Relaxed structures: P63/mmc La(0001) on P21/c La2SiO5(010)

10 cells of La(0001) on 2 of La2SiO5(010), with [5-4-10] along [101]; the film is strained by +4.1% and −2.7% in the plane and −0.9% along its normal. The learned potential PET-MAD placed the film on the substrate, for up to three pairs of terminations. DFT then relaxed up to 6 Å on each side of the interface, with the rest of the substrate held and the rest of the film rigid, and the same atoms of each slab alone.

The interface (La80O100Si20), relaxed in r2SCAN+rVV10:
200
Lattice="4.0497 8.7938 0 -9.9737 8.7938 0 0 0 43.2" pbc="T T F"
O -0.28 3.738 7.161
O -3.242 12.532 7.161
O -0.182 1.078 7.948
O -3.144 9.872 7.948
O -5.985 7.808 7.957
O 1.026 7.808 7.957
La -8.114 8.633 8.005
La -1.102 8.633 8.005
La -6.093 5.48 8.208
La 0.918 5.48 8.208
Si -0.38 2.646 8.315
Si -3.342 11.44 8.315
O -1.247 6.298 8.393
O -4.209 15.091 8.393
O -3.746 5.423 8.745
O -6.708 14.217 8.745
O -1.72 2.623 9.314
O -4.682 11.416 9.314
O 0.806 3.132 9.373
O -2.156 11.926 9.373
Si -2.457 6.111 9.463
Si -5.419 14.904 9.463
La -4.815 8.936 9.64
La 2.197 8.936 9.64
O -7.178 9.734 9.762
O -0.166 9.734 9.762
O -2.663 7.703 9.875
O -5.625 16.497 9.875
La -6.877 12.186 10.154
La 0.134 12.186 10.154
O -2.104 5.214 10.763
O -5.683 5.254 10.799
O 1.329 5.254 10.799
O -5.066 14.008 10.763
La -0.475 3.397 11.521
La -3.437 12.191 11.521
O -0.666 0.999 11.682
O -6.064 7.767 11.657
O 0.948 7.767 11.657
La -8.399 8.869 11.705
La -1.387 8.869 11.705
O -3.628 9.793 11.682
Si -5.89 6.204 12.079
Si 1.122 6.204 12.079
O -8.256 11.365 12.133
O -1.245 11.365 12.133
O -2.82 3.191 12.397
O -5.782 11.985 12.397
O -0.131 5.59 12.937
O -3.093 14.383 12.937
O -4.664 6.219 13.187
O 2.348 6.219 13.187
Si -7.059 11.42 13.241
Si -0.047 11.42 13.241
O -2.302 7.8 13.605
La -4.567 8.693 13.591
La 2.444 8.693 13.591
O -6.862 9.844 13.65
O 0.149 9.844 13.65
O -5.264 16.594 13.605
La -2.466 5.372 13.811
La -5.428 14.166 13.811
O -7.297 12.375 14.512
O -0.286 12.375 14.512
O -0.829 3.582 14.551
O -3.792 12.375 14.551
La -5.972 5.372 15.252
La 1.04 5.372 15.252
O -0.394 1.05 15.414
O -3.356 9.844 15.414
O -5.808 7.8 15.459
O 1.203 7.8 15.459
La -8.073 8.693 15.472
La -1.061 8.693 15.472
Si -0.591 2.627 15.822
Si -3.553 11.42 15.822
O -1.158 6.219 15.877
O -4.12 15.012 15.877
O -3.636 5.59 16.126
O -6.598 14.383 16.126
O 0.674 3.204 16.688
O -2.288 11.998 16.688
O -1.804 2.575 16.938
O -4.766 11.369 16.938
Si -2.371 6.167 16.992
Si -5.333 14.961 16.992
La -4.862 8.895 17.342
La 2.149 8.895 17.342
O -2.568 7.744 17.401
O -7.127 9.788 17.355
O -0.116 9.788 17.355
O -5.53 16.538 17.401
La -6.964 12.216 17.562
La 0.048 12.216 17.562
O -5.638 5.212 18.302
O -2.132 5.212 18.263
O 1.373 5.212 18.302
O -5.094 14.006 18.263
La -0.496 3.422 19.003
La -3.458 12.216 19.003
O -0.659 0.994 19.209
O -6.073 7.744 19.164
O 0.938 7.744 19.164
La -8.368 8.895 19.223
La -1.357 8.895 19.223
O -3.622 9.788 19.209
Si -5.877 6.167 19.573
Si 1.135 6.167 19.573
O -8.272 11.369 19.627
O -1.26 11.369 19.627
O -2.831 3.204 19.877
O -5.793 11.998 19.877
O -0.142 5.612 20.423
O -3.094 14.373 20.438
O -4.674 6.211 20.69
O 2.351 6.214 20.679
Si -7.055 11.402 20.74
Si -0.043 11.401 20.736
O -2.307 7.77 21.084
La -4.558 8.695 21.122
La 2.469 8.713 21.1
O 0.154 9.831 21.143
O -5.264 16.563 21.099
O -6.865 9.834 21.163
La -2.477 5.364 21.264
La -5.434 14.168 21.317
O -0.772 3.555 21.976
O -0.273 12.339 22.021
O -7.274 12.35 22.029
O -3.854 12.375 22.142
La -6.014 5.372 22.743
La 1.02 5.423 22.713
O -0.235 1.091 22.913
O 1.225 7.827 22.932
O -3.258 9.847 22.861
O -5.783 7.79 22.995
La -8.07 8.609 23.029
La -1.071 8.632 22.985
Si -0.51 2.665 23.291
O -1.218 6.138 23.351
Si -3.494 11.384 23.363
O -4.162 14.979 23.488
O -3.705 5.594 23.566
O -6.627 14.422 23.622
O 0.671 3.397 24.181
O -2.217 12.03 24.161
O -1.764 2.545 24.338
Si -2.451 6.151 24.441
O -4.618 11.217 24.543
Si -5.403 14.965 24.575
La 0.104 12.026 24.73
La -6.828 12.077 24.661
La 2.202 8.911 24.805
O -7.162 9.757 24.813
O -2.57 7.718 24.864
La -4.875 8.781 24.944
O -0.103 9.646 24.887
O -5.594 16.526 25.036
O -2.303 5.176 25.728
O -5.275 13.973 25.863
La -0.312 3.958 26.553
La -3.082 11.811 26.744
La -1.117 8.495 26.794
La -8.377 9.407 26.881
La 2.526 6.656 27.573
La -3.53 14.951 27.664
La -3.882 5.251 27.761
La -6.502 12.586 28.083
La 1.495 10.473 28.289
La -4.766 9.001 28.422
La 0.603 6.76 30.193
La 3.404 9.307 30.329
La -0.882 10.402 30.335
La 1.444 3.187 30.36
La -1.984 4.218 30.449
La -2.924 7.63 30.504
La -7.067 8.6 30.507
La -4.346 11.359 30.512
La -5.719 5.061 30.591
La -5.599 14.717 30.58
La 0.063 4.552 33.482
La -3.739 5.431 33.482
La 2.68 7.19 33.482
La -1.122 8.069 33.482
La -4.924 8.949 33.482
La -8.726 9.828 33.482
La 1.495 10.708 33.482
La -2.307 11.587 33.482
La -6.109 12.466 33.482
La -3.492 15.105 33.482
La -0.401 2.507 36.237
La 2.216 5.146 36.237
La -1.585 6.025 36.237
La -5.388 6.904 36.237
La 1.032 8.663 36.237
La -2.77 9.543 36.237
La -6.572 10.422 36.237
La -0.153 12.181 36.237
La -3.955 13.06 36.237
La -5.14 16.578 36.237

The strained slab of P63/mmc La(0001) alone (La40), relaxed in r2SCAN+rVV10:
40
Lattice="4.0497 8.7938 0 -9.9737 8.7938 0 0 0 22.4" pbc="T T F"
La -2.302 2.952 6.936
La 0.352 5.565 6.926
La -3.496 6.487 6.923
La -7.261 7.327 6.927
La 2.925 8.227 6.912
La -0.849 9.097 6.936
La -4.657 9.972 6.937
La -2.023 12.611 6.94
La -5.881 13.523 6.933
La -8.451 10.859 6.965
La -0.685 1.558 9.718
La -1.876 5.073 9.706
La -5.628 5.893 9.728
La 0.792 7.652 9.725
La -3.044 8.592 9.724
La -6.814 9.408 9.735
La -0.404 11.167 9.735
La -4.249 12.116 9.708
La -8.009 12.927 9.742
La -5.42 15.626 9.714
La -0.083 4.147 12.769
La -3.885 5.026 12.769
La 2.535 6.785 12.769
La -1.267 7.665 12.769
La -5.069 8.544 12.769
La -8.871 9.423 12.769
La 1.35 10.303 12.769
La -2.452 11.182 12.769
La -6.254 12.061 12.769
La -3.637 14.7 12.769
La -0.546 2.103 15.524
La 2.071 4.741 15.524
La -1.731 5.62 15.524
La -5.533 6.499 15.524
La 0.886 8.258 15.524
La -2.916 9.138 15.524
La -6.718 10.017 15.524
La -0.298 11.776 15.524
La -4.1 12.655 15.524
La -5.285 16.173 15.524
